Relaxed structures: Si0.3125Ge0.5625Sn0.125/Si0.4375Ge0.5625 on Si0.625Ge0.375(001)

Each layer is strained to the substrate's lattice, and an alloy is one quasirandom cell.

Bulk Si0.3125Ge0.5625Sn0.125, strained in its (001) plane (18 Ge, 10 Si and 4 Sn atoms), relaxed in r2SCAN+rVV10:
32
Lattice="7.798 0 0 0 7.798 0 0 0 11.6322" pbc="T T T"
Sn 3.797 3.92 0.615
Ge 0.116 4.037 0.72
Ge 3.904 7.755 0.732
Si 7.782 7.689 0.826
Ge 1.935 7.768 2.167
Si 5.854 7.759 2.182
Si 1.894 3.933 2.263
Sn 5.908 3.918 2.277
Ge 1.932 1.939 3.596
Ge 5.854 1.803 3.703
Ge 1.922 5.862 3.652
Ge 5.865 5.981 3.764
Ge 0.03 1.897 5.107
Ge 3.861 1.883 5.109
Si 0.033 5.889 5.1
Ge 3.855 5.908 5.105
Ge 0.086 3.93 6.456
Ge 3.819 3.916 6.463
Ge 0.028 7.755 6.556
Si 3.873 7.77 6.567
Ge 1.959 3.936 8.019
Sn 5.848 3.957 8.012
Ge 5.833 7.734 7.956
Ge 1.969 7.774 7.98
Si 2.004 1.918 9.321
Ge 5.787 1.837 9.419
Si 1.941 5.905 9.459
Si 5.878 5.965 9.56
Ge 3.838 1.816 10.8
Si 3.882 5.971 10.791
Sn 0.051 1.903 10.928
Si 0.038 5.931 10.911

A superlattice of the two layers (55 Ge, 35 Si and 6 Sn atoms), relaxed in r2SCAN:
96
Lattice="7.798 0 0 0 7.798 0 0 0 34.1607" pbc="T T T"
Ge 0.1 3.906 0.689
Sn 3.8 3.894 0.679
Ge 3.947 0.011 0.786
Si 7.765 0.002 0.761
Ge 1.917 0.006 2.139
Si 5.891 0 2.208
Si 1.86 3.904 2.269
Sn 5.93 3.906 2.305
Ge 1.926 1.934 3.623
Ge 1.892 5.874 3.612
Ge 5.859 1.813 3.749
Ge 5.894 5.993 3.756
Ge 0.034 1.9 5.142
Ge 3.856 1.886 5.128
Si 0.041 5.898 5.11
Ge 3.848 5.917 5.063
Ge 0.09 3.941 6.47
Ge 3.817 3.936 6.454
Ge 0.032 7.754 6.577
Si 3.87 7.761 6.56
Ge 1.966 3.944 8.022
Sn 5.843 3.965 8.015
Ge 5.825 7.73 7.96
Ge 1.979 7.77 7.989
Si 2.009 1.921 9.319
Ge 5.778 1.838 9.421
Si 1.946 5.904 9.464
Si 5.871 5.968 9.57
Ge 3.831 1.822 10.811
Si 3.877 5.968 10.803
Sn 0.053 1.901 10.923
Si 0.041 5.937 10.904
Sn 3.793 3.923 12.268
Ge 0.118 4.043 12.333
Ge 3.89 7.753 12.369
Si 7.792 7.686 12.459
Ge 1.933 7.759 13.831
Si 5.851 7.755 13.789
Si 1.873 3.941 13.9
Sn 5.925 3.923 13.902
Ge 1.913 1.955 15.234
Ge 5.866 1.793 15.298
Ge 1.913 5.847 15.328
Ge 5.867 5.992 15.381
Ge 0.007 1.871 16.745
Ge 3.878 1.922 16.689
Ge 3.88 5.872 16.748
Si 0.002 5.914 16.761
Ge 3.907 3.887 18.131
Ge 7.78 3.917 18.082
Ge 3.887 0.008 18.187
Si 0.003 7.77 18.183
Ge 1.927 3.913 19.547
Si 5.872 7.777 19.528
Ge 5.863 3.911 19.566
Ge 1.915 7.778 19.596
Si 5.876 5.883 20.918
Ge 5.863 1.903 20.957
Ge 1.931 1.956 21.001
Si 1.918 5.838 20.961
Si 3.909 1.938 22.335
Ge 3.908 5.852 22.286
Si 7.785 5.876 22.305
Si 7.785 1.918 22.379
Ge 3.897 0.013 23.737
Ge 3.933 3.879 23.711
Ge 7.762 3.915 23.69
Si 7.796 7.777 23.715
Ge 1.942 3.918 25.112
Si 5.856 3.919 25.11
Si 1.918 7.772 25.09
Si 5.877 7.773 25.089
Si 5.852 5.847 26.439
Ge 1.916 1.909 26.501
Ge 5.883 1.947 26.466
Si 1.946 5.879 26.47
Ge 3.91 5.857 27.834
Ge 7.788 5.865 27.842
Ge 3.912 1.938 27.896
Si 7.786 1.928 27.899
Si 7.756 0.009 29.231
Ge 0.008 3.881 29.27
Ge 3.896 3.916 29.303
Ge 3.946 7.777 29.318
Ge 1.887 7.767 30.614
Ge 5.866 3.922 30.724
Si 5.917 7.771 30.679
Ge 1.938 3.919 30.75
Ge 1.93 1.878 32.103
Ge 5.885 1.903 32.103
Si 1.896 5.908 32.081
Si 5.918 5.89 32.083
Si 3.904 1.827 33.426
Ge 3.903 5.974 33.362
Si 0.013 1.909 33.536
Si 0.014 5.898 33.504
